Relaxed structures from a DFT study of O at the asymmetric 52.2° grain boundary (3 -4 0)/(2 -11 10) (Σ75) in CsCl-type RuAl

They can include metastable forms and reference structures, such as a clean host or a free molecule. Learned potentials proposed many of the starting structures, and made any amorphous part.

A form of the boundary (Al157O8Ru157), relaxed in r2SCAN:
322
Lattice="8.9491 0 0.0014 -2.983 14.9152 0.0048 3.6767 1.1446 32.1589" pbc="T T T"
Ru -1.491 7.458 0
Ru 1.496 7.458 0.001
Ru 4.47 7.458 0.005
Al 0.001 5.362 0.244
Al 2.986 5.362 0.25
Al 5.962 5.365 0.253
Ru 1.493 3.28 0.606
Ru 4.473 3.28 0.596
Ru 7.45 3.281 0.593
Al -0.005 1.199 0.922
Al 2.984 1.195 0.919
Al 5.956 1.196 0.917
Ru -1.497 14.021 1.18
Ru 1.491 14.02 1.185
Ru 4.47 14.023 1.18
Al 0.008 11.935 1.487
Al 2.981 11.931 1.474
Al 5.958 11.928 1.455
Ru 1.499 9.849 1.841
Ru 4.477 9.844 1.84
Ru -1.485 9.85 1.836
Al 0.02 7.761 2.087
Al 2.981 7.76 2.103
Al 5.977 7.758 2.094
Ru 1.493 5.656 2.332
Ru 4.476 5.66 2.339
Ru 7.473 5.663 2.33
Al -0.021 3.569 2.688
Al 2.983 3.572 2.689
Al 5.967 3.577 2.678
Ru 1.479 1.489 3.027
Ru 4.461 1.49 3.033
Ru 7.436 1.492 3.018
Al -0.017 14.321 3.265
Al 2.974 14.319 3.277
Al 5.95 14.33 3.273
Ru -1.528 12.224 3.528
Ru 4.477 12.214 3.543
Ru 1.506 12.221 3.569
Al 3 10.146 3.975
Al 5.979 10.147 3.971
Al 0.014 10.157 3.962
Ru 1.503 8.075 4.206
Ru 4.495 8.074 4.181
Ru 7.499 8.083 4.177
Al 0.013 5.948 4.382
Al 2.99 5.948 4.377
Al 6 5.959 4.354
Ru 1.465 3.873 4.759
Ru 4.489 3.866 4.768
Ru 7.428 3.866 4.8
Al 8.917 1.842 5.139
Al 2.946 1.837 5.16
Al 5.928 1.809 5.172
Al -0.086 12.539 5.442
Ru 1.443 14.642 5.384
Ru -1.526 14.662 5.399
Ru 4.46 14.657 5.368
Al 3.079 12.526 5.576
Al 5.903 12.536 5.567
Ru 1.518 10.475 6.149
Ru 4.521 10.457 6.137
Ru 7.492 10.491 6.135
Al 6.061 8.376 6.248
Al 0.027 8.37 6.33
Al 3.032 8.376 6.296
Ru 4.551 6.244 6.404
Ru 7.485 6.228 6.443
Ru 1.526 6.242 6.452
Al 2.98 4.169 6.73
Al 8.909 4.172 6.841
Al 5.934 4.153 6.923
Al 2.912 14.922 7.339
Ru 7.334 2.14 7.368
Ru 1.393 2.249 7.413
Ru 1.322 12.782 7.416
Al -0.065 15.064 7.412
Al 5.898 15.117 7.377
Ru 4.404 2.179 7.48
Ru -1.51 12.877 7.583
Ru 4.581 12.96 7.763
Al 3.009 10.49 8.234
Al 6.054 10.695 8.227
Al 3.166 6.524 8.309
Al 0.037 6.366 8.416
Al 6.072 6.441 8.404
Ru 4.679 8.514 8.446
Al 0.045 10.658 8.357
Ru 1.572 8.367 8.506
Ru 7.546 8.539 8.522
O 2.896 5.109 9.406
O 3.683 11.724 9.353
O 1.518 10.318 9.527
Al 2.523 13.121 9.492
Ru -0.094 13.505 9.52
Ru 6.244 13.91 9.544
Ru 4.033 15.121 9.574
Al 4.419 0.747 9.744
Ru 1.886 1.201 9.664
Al 8.434 2.282 9.673
Ru 5.876 2.889 9.696
Al 3.409 3.344 9.741
Ru 0.872 4.26 10.02
O 6.256 11.046 10.025
Al 7.34 4.928 10.365
Ru 4.855 5.624 10.424
Al 2.175 6.383 10.718
Ru 8.74 7.147 10.655
Al 6.245 7.761 10.735
Ru 3.72 8.383 10.71
Ru 7.77 9.882 10.933
Al 1.286 9.113 11.011
Al 5.145 10.392 11.245
Ru 2.811 11.15 11.261
Ru 6.878 12.553 11.43
Al 0.402 11.956 11.465
Al 4.359 13.346 11.625
Ru 1.911 14.034 11.631
Ru 8.878 0.474 11.71
Al -0.587 14.689 11.779
Al 6.328 1.235 11.862
Ru 3.829 1.925 11.897
Al 1.372 2.548 11.961
Ru 7.867 3.211 12.082
Al 5.391 3.92 12.234
Ru 2.848 4.594 12.382
Al 9.291 5.306 12.447
Ru 6.808 6.049 12.569
Al 4.301 6.739 12.682
Ru 1.8 7.432 12.887
Al 8.254 8.175 12.929
Ru 5.779 8.815 13
Al 3.299 9.518 13.15
Ru 0.83 10.223 13.212
Al 7.3 10.88 13.383
Ru 4.825 11.624 13.401
Al 2.346 12.31 13.53
Ru -0.162 13.02 13.64
Al 6.312 13.728 13.701
Ru 3.84 14.439 13.809
Al 1.344 15.125 13.889
Ru 1.841 0.904 13.966
Al 8.318 1.581 14.062
Ru 5.833 2.271 14.144
Al 3.356 2.944 14.273
Ru 9.812 3.651 14.334
Al 7.333 4.329 14.421
Ru 4.838 5.037 14.543
Al 2.362 5.707 14.673
Ru 8.806 6.432 14.751
Al 6.309 7.131 14.875
Ru 3.824 7.833 14.984
Al 1.328 8.571 15.125
Ru 7.786 9.218 15.219
Al 5.308 9.938 15.305
Ru 2.83 10.642 15.429
Al 0.337 11.32 15.524
Ru 6.798 12.033 15.603
Al 4.318 12.725 15.704
Ru 1.83 13.411 15.802
Al -0.655 14.117 15.897
Ru 5.817 14.807 15.983
Al 6.315 0.578 16.079
Ru 3.826 1.252 16.182
Al 10.298 1.943 16.269
Ru 7.813 2.649 16.363
Al 5.325 3.335 16.461
Ru 2.845 4.027 16.562
Al 9.305 4.74 16.641
Ru 6.813 5.418 16.736
Al 4.335 6.122 16.861
Ru 1.857 6.842 16.947
Al 8.315 7.489 17.04
Ru 5.819 8.226 17.181
Al 3.334 8.929 17.29
Ru 0.837 9.628 17.414
Al 7.28 10.352 17.492
Ru 4.805 11.023 17.622
Al 2.309 11.731 17.744
Ru -0.17 12.409 17.831
Al 6.287 13.116 17.892
Ru 3.81 13.789 18.021
Al 1.324 14.479 18.104
Ru 7.802 15.156 18.199
Al 8.299 0.935 18.277
Ru 5.803 1.621 18.356
Al 3.33 2.332 18.464
Ru 9.805 3.04 18.525
Al 7.297 3.75 18.636
Ru 4.817 4.436 18.764
Al 2.343 5.179 18.782
Ru 8.813 5.837 18.953
Al 6.344 6.542 19.015
Ru 3.864 7.245 19.165
Al 1.389 7.885 19.236
Ru 7.843 8.628 19.278
Al 5.342 9.321 19.483
Ru 2.835 10.011 19.596
Al 0.352 10.754 19.718
Ru 6.795 11.466 19.783
Al 4.252 12.139 19.931
Ru 1.776 12.849 20.083
Al 8.271 13.512 20.204
Ru 5.814 14.135 20.268
Al 3.315 14.825 20.304
Al 10.23 1.37 20.386
Ru 7.732 2.026 20.534
Al 5.284 2.714 20.541
Ru 0.765 15.586 20.455
Ru 2.764 3.507 20.735
Al 9.241 4.104 20.7
Ru 6.832 4.909 20.904
Al 4.498 5.668 20.92
Ru 1.873 6.178 21.232
Al 8.357 6.947 21.154
Al 3.398 8.299 21.43
Al 7.468 9.677 21.447
Ru 5.923 7.677 21.455
Ru 0.903 8.913 21.51
Ru 4.788 10.436 21.741
Al 2.303 11.132 21.8
O 3.387 5.013 22.14
Ru 8.771 11.799 22.145
Al 6.234 12.716 22.424
Al 5.224 15.312 22.421
Ru 3.767 13.171 22.469
Al 1.208 13.778 22.493
Ru 7.757 14.859 22.501
Ru 5.61 0.939 22.591
Ru 3.398 2.15 22.621
Ru 9.737 2.555 22.645
O 8.125 5.741 22.638
Al 7.12 2.939 22.673
O 5.959 4.336 22.812
O 6.747 10.951 22.759
Ru 2.097 7.52 23.643
Ru 4.964 7.546 23.719
Ru 8.071 7.693 23.659
Al 9.606 9.694 23.749
Al 9.598 5.402 23.808
Al 3.571 9.618 23.761
Al 3.589 5.365 23.938
Al 6.634 5.569 23.931
Al 6.477 9.536 23.856
Ru 5.062 3.1 24.402
Ru 11.153 3.183 24.582
Ru 8.321 3.277 24.749
Ru 5.239 13.881 24.685
Al 3.745 0.942 24.788
Al 9.708 0.996 24.753
Al 6.731 1.137 24.826
Ru 8.25 13.811 24.752
Ru 2.308 13.92 24.797
Al 3.709 11.907 25.242
Al 0.733 11.888 25.325
Al 6.663 11.891 25.435
Ru 2.158 9.832 25.722
Ru 8.117 9.818 25.713
Al 9.616 7.69 25.835
Ru 5.092 9.816 25.761
Al 3.582 7.684 25.917
Al 6.611 7.684 25.87
Ru 2.151 5.569 26.03
Ru 5.122 5.603 26.028
Ru 8.125 5.585 26.016
Al 3.739 3.524 26.598
Al 6.564 3.534 26.59
Al 9.729 3.521 26.723
Ru 5.183 1.403 26.797
Ru 8.2 1.417 26.781
Ru 11.169 1.398 26.766
Al 0.725 14.218 27.026
Al 6.696 14.223 27.006
Al 3.714 14.251 26.993
Ru 2.215 12.194 27.365
Ru 5.154 12.193 27.397
Ru 8.178 12.187 27.406
Al 3.643 10.101 27.812
Al 6.653 10.112 27.788
Al 9.63 10.112 27.783
Ru 2.144 7.977 27.988
Ru 5.148 7.986 27.984
Ru 8.14 7.985 27.959
Al 3.664 5.913 28.194
Al 6.643 5.914 28.19
Al 9.629 5.903 28.203
Ru 5.166 3.846 28.622
Ru 8.137 3.839 28.596
Ru 11.171 3.836 28.637
Al 3.693 1.73 28.892
Al 6.668 1.741 28.888
Al 9.66 1.739 28.9
Ru 2.207 14.567 29.147
Ru 5.182 14.57 29.132
Ru 8.164 14.571 29.138
Al 3.676 12.482 29.487
Al 6.66 12.488 29.476
Al 9.663 12.491 29.477
Ru 2.17 10.397 29.835
Ru 5.167 10.4 29.827
Ru 8.15 10.403 29.833
Al 3.666 8.301 30.071
Al 6.662 8.3 30.062
Al 9.623 8.298 30.078
Ru 5.166 6.216 30.325
Ru 8.144 6.211 30.324
Ru 11.128 6.21 30.329
Al 3.685 4.131 30.71
Al 6.662 4.129 30.691
Al 9.635 4.125 30.678
Ru 5.173 2.036 30.985
Ru 8.152 2.04 30.98
Ru 11.14 2.039 30.986
Al 3.686 14.864 31.248
Al 6.659 14.865 31.246
Al 9.648 14.861 31.243
Ru 2.192 12.778 31.572
Ru 5.17 12.78 31.569
Ru 8.15 12.78 31.559
Al 3.681 10.695 31.913
Al 6.657 10.698 31.915
Al 9.642 10.697 31.921
